Relaxed point defects in Ca2MgO3 (P-3m1)

Each is one defect in a periodic cell, named by the atoms that it adds and removes. Nearby atoms may have rearranged, and its site needn't be the most stable one. Unless it was free, the lattice is the bulk crystal's, which may come from another functional.

One interstitial Be atom (BeCa18Mg9O27, charge +2), loosely relaxed in r2SCAN:
55
Lattice="-9.7709 0 0 -4.8854 -8.4618 0 -4.8854 2.8206 7.999" pbc="T T T"
Mg -6.515 -5.641 0.003
Be -11.401 -6.6 0.534
O -12.771 -7.389 1.119
O -10.028 -7.388 1.118
O -11.399 -5.012 1.117
O -6.516 -7.546 1.156
O -8.111 -4.701 1.169
O -4.918 -4.702 1.169
O -9.775 -1.9 1.153
O -6.515 -1.936 1.166
O -3.257 -1.899 1.154
Ca -14.648 -6.588 2.586
Ca -8.153 -6.587 2.587
Ca -13.039 -3.793 2.588
Ca -9.764 -3.793 2.588
Ca -6.515 -3.779 2.618
Ca -11.401 -0.962 2.565
Ca -8.128 -0.959 2.585
Ca -4.904 -0.96 2.586
Ca -11.399 -6.601 2.93
O -16.286 -5.669 4.004
O -11.401 -2.862 3.958
O -14.653 -2.837 4.005
O -8.148 -2.837 4.003
O -9.754 -0.009 3.957
O -3.278 -0.009 3.957
O -13.067 -5.639 4.067
O -9.733 -5.638 4.067
O -6.516 -0.066 4.066
Ca -14.669 -4.714 5.441
Ca -11.4 -4.684 5.447
Ca -8.132 -4.713 5.44
Ca -13.009 -1.888 5.356
Ca -9.791 -1.889 5.354
Ca -6.516 -1.916 5.443
Ca -11.401 0.892 5.356
Ca -8.174 0.9 5.449
Ca -4.857 0.901 5.449
O -11.4 -0.964 6.816
O -6.516 1.863 6.83
O -16.288 -3.787 6.942
O -13.018 -3.761 6.854
O -9.785 -3.762 6.855
O -14.636 -0.962 6.851
O -8.166 -0.963 6.851
O -13.017 1.84 6.853
O -9.787 1.84 6.852
Mg -14.38 -2.68 7.948
Mg -8.422 -2.681 7.945
Mg -11.402 2.482 7.938
Mg -13.011 -0.029 7.997
Mg -9.79 -0.029 7.997
Mg -6.516 0.033 7.957
Mg -8.095 2.773 7.96
Mg -4.937 2.773 7.96
